Relaxed structures from a DFT study of these cases:
- a 2-atom Ta cluster on bare GaN(10-10)
- a single Ta adatom on bare GaN(10-10)
- a 3-atom Ta cluster on bare GaN(10-10)
- a 4-atom Ta cluster on bare GaN(10-10)
- a 5-atom Ta cluster on bare GaN(10-10)
- a 6-atom Ta cluster on bare GaN(10-10)

They can include metastable forms and reference structures, such as a clean host or a free molecule. Learned potentials proposed many of the starting structures, and made any amorphous part.

A slab (Ga48N48Ta6, net moment 1 μB), relaxed in PBEsol with the first 48 atoms held:
102
Lattice="10.8451 0 0 -4.9375 9.0948 0 0 0 27.6" pbc="T T F"
N 8.517 0.959 2
N 0.464 2.475 2
N 3.256 3.991 2
N 6.048 5.507 2
N -2.005 7.022 2
N 0.787 8.538 2
Ga 1.319 0.9 2.248
Ga 4.111 2.416 2.248
Ga 6.903 3.932 2.248
Ga -1.15 5.448 2.248
Ga 1.642 6.964 2.248
Ga 4.434 8.479 2.248
Ga 6.825 0.746 2.797
Ga -1.228 2.262 2.797
Ga 1.564 3.778 2.797
Ga 4.356 5.293 2.797
Ga -3.697 6.809 2.797
Ga -0.904 8.325 2.797
N 3.105 0.939 2.882
N 5.898 2.455 2.882
N -2.156 3.97 2.882
N 0.637 5.486 2.882
N 3.429 7.002 2.882
N -4.624 8.518 2.882
N 7.118 0.207 4.729
N -0.935 1.723 4.729
N 1.857 3.238 4.729
N 4.649 4.754 4.729
N -3.404 6.27 4.729
N -0.612 7.786 4.729
Ga -0.011 0.02 4.779
Ga 2.781 1.536 4.779
Ga 5.573 3.052 4.779
Ga -2.48 4.567 4.779
Ga 0.312 6.083 4.779
Ga 3.105 7.599 4.779
N 1.699 0.199 5.649
Ga 8.215 1.514 5.622
N 4.491 1.715 5.649
Ga 0.162 3.03 5.622
N 7.284 3.231 5.649
Ga 2.955 4.546 5.622
N -0.77 4.747 5.649
Ga 5.747 6.062 5.622
N 2.023 6.263 5.649
Ga -2.306 7.578 5.622
N 4.815 7.778 5.649
Ga 0.486 9.093 5.622
N 6.033 5.499 7.444
Ga 1.398 0.785 7.5
N 8.528 0.964 7.482
Ga 4.179 2.271 7.515
N 0.47 2.493 7.508
Ga 6.966 3.793 7.496
N 3.244 3.979 7.477
Ga -1.061 5.312 7.5
Ga 1.715 6.823 7.511
N -2.008 7.022 7.472
Ga 4.505 8.345 7.499
N 0.796 8.548 7.485
Ga 7.099 6.832 8.327
Ga 6.848 0.772 8.409
Ga 9.607 2.264 8.402
N 5.893 2.463 8.396
Ga 1.588 3.795 8.446
N -2.151 3.977 8.392
Ga 4.333 5.314 8.374
N 0.624 5.49 8.437
N 3.421 7.035 8.399
Ga -0.925 8.358 8.351
N -4.634 8.565 8.407
N 3.067 0.969 8.466
N 4.634 4.711 10.146
N 7.39 6.202 10.11
Ga 8.356 4.535 10.208
N -0.576 7.754 10.19
Ga 0.036 0.033 10.262
N 7.188 0.2 10.277
N -0.935 1.734 10.302
Ga 5.509 3.003 10.256
Ga 0.428 6.086 10.317
Ga 3.099 7.526 10.288
Ga 2.803 1.513 10.394
N 1.883 3.247 10.393
Ga 5.395 0.104 10.875
Ga 0.087 3.184 10.955
Ga -2.293 7.456 10.974
N 7.26 3.22 11.106
N 4.872 7.774 11.093
N 4.509 1.675 11.18
Ga 5.795 5.862 11.206
N 2.052 6.272 11.199
N 1.704 0.1 11.295
N -0.813 4.838 11.295
Ga 3.067 4.665 11.376
Ga 8.265 1.416 11.467
Ta 7.179 3.909 12.949
Ta -1.819 5.74 12.944
Ta 5.05 7.729 13.033
Ta -3.266 8.404 13.18
Ta 4.854 5.098 13.583
Ta 6.893 6.2 14.446

A slab (Ga48N48Ta6, net moment 2 μB), relaxed in rev-vdW-DF2 with the first 48 atoms held:
102
Lattice="10.8451 0 0 -4.9375 9.0948 0 0 0 27.6" pbc="T T F"
N 8.517 0.959 2
N 0.464 2.475 2
N 3.256 3.991 2
N 6.048 5.507 2
N -2.005 7.022 2
N 0.787 8.538 2
Ga 1.319 0.9 2.248
Ga 4.111 2.416 2.248
Ga 6.903 3.932 2.248
Ga -1.15 5.448 2.248
Ga 1.642 6.964 2.248
Ga 4.434 8.479 2.248
Ga 6.825 0.746 2.797
Ga -1.228 2.262 2.797
Ga 1.564 3.778 2.797
Ga 4.356 5.293 2.797
Ga -3.697 6.809 2.797
Ga -0.904 8.325 2.797
N 3.105 0.939 2.882
N 5.898 2.455 2.882
N -2.156 3.97 2.882
N 0.637 5.486 2.882
N 3.429 7.002 2.882
N -4.624 8.518 2.882
N 7.118 0.207 4.729
N -0.935 1.723 4.729
N 1.857 3.238 4.729
N 4.649 4.754 4.729
N -3.404 6.27 4.729
N -0.612 7.786 4.729
Ga -0.011 0.02 4.779
Ga 2.781 1.536 4.779
Ga 5.573 3.052 4.779
Ga -2.48 4.567 4.779
Ga 0.312 6.083 4.779
Ga 3.105 7.599 4.779
N 1.699 0.199 5.649
Ga 8.215 1.514 5.622
N 4.491 1.715 5.649
Ga 0.162 3.03 5.622
N 7.284 3.231 5.649
Ga 2.955 4.546 5.622
N -0.77 4.747 5.649
Ga 5.747 6.062 5.622
N 2.023 6.263 5.649
Ga -2.306 7.578 5.622
N 4.815 7.778 5.649
Ga 0.486 9.093 5.622
Ga 1.401 0.782 7.518
N 8.527 0.964 7.498
Ga 4.182 2.269 7.532
N 0.468 2.493 7.524
Ga 6.967 3.79 7.512
N 3.243 3.98 7.491
Ga -1.059 5.31 7.518
N 6.031 5.499 7.459
Ga 1.716 6.821 7.529
N -2.01 7.023 7.486
Ga 4.506 8.341 7.515
N 0.796 8.55 7.502
Ga 6.853 0.767 8.449
Ga 9.608 2.258 8.442
N 5.895 2.463 8.434
N -2.152 3.976 8.425
Ga 4.335 5.307 8.411
Ga 7.101 6.826 8.362
N 3.422 7.035 8.435
Ga -0.923 8.354 8.385
N -4.633 8.564 8.442
N 3.068 0.971 8.503
Ga 1.589 3.791 8.477
N 0.624 5.491 8.474
Ga 8.357 4.527 10.25
N 4.624 4.709 10.199
N 7.387 6.202 10.157
N -0.583 7.753 10.236
Ga 0.033 0.035 10.303
N 7.193 0.205 10.33
Ga 5.516 2.998 10.304
Ga 3.1 7.525 10.334
Ga 2.81 1.518 10.443
N -0.941 1.734 10.358
N 1.882 3.251 10.438
Ga 0.429 6.083 10.367
Ga 5.402 0.09 10.96
Ga 0.091 3.172 11.043
Ga -2.295 7.439 11.049
N 7.252 3.247 11.195
N 4.881 7.769 11.17
N 4.513 1.675 11.257
Ga 5.793 5.846 11.271
N 2.048 6.285 11.276
N 1.702 0.107 11.364
N -0.82 4.84 11.369
Ga 3.059 4.658 11.46
Ga 8.264 1.397 11.602
Ta -1.799 5.741 13.045
Ta 7.162 3.919 13.051
Ta 5.046 7.769 13.113
Ta -3.239 8.463 13.262
Ta 4.833 5.128 13.692
Ta 6.885 6.253 14.549
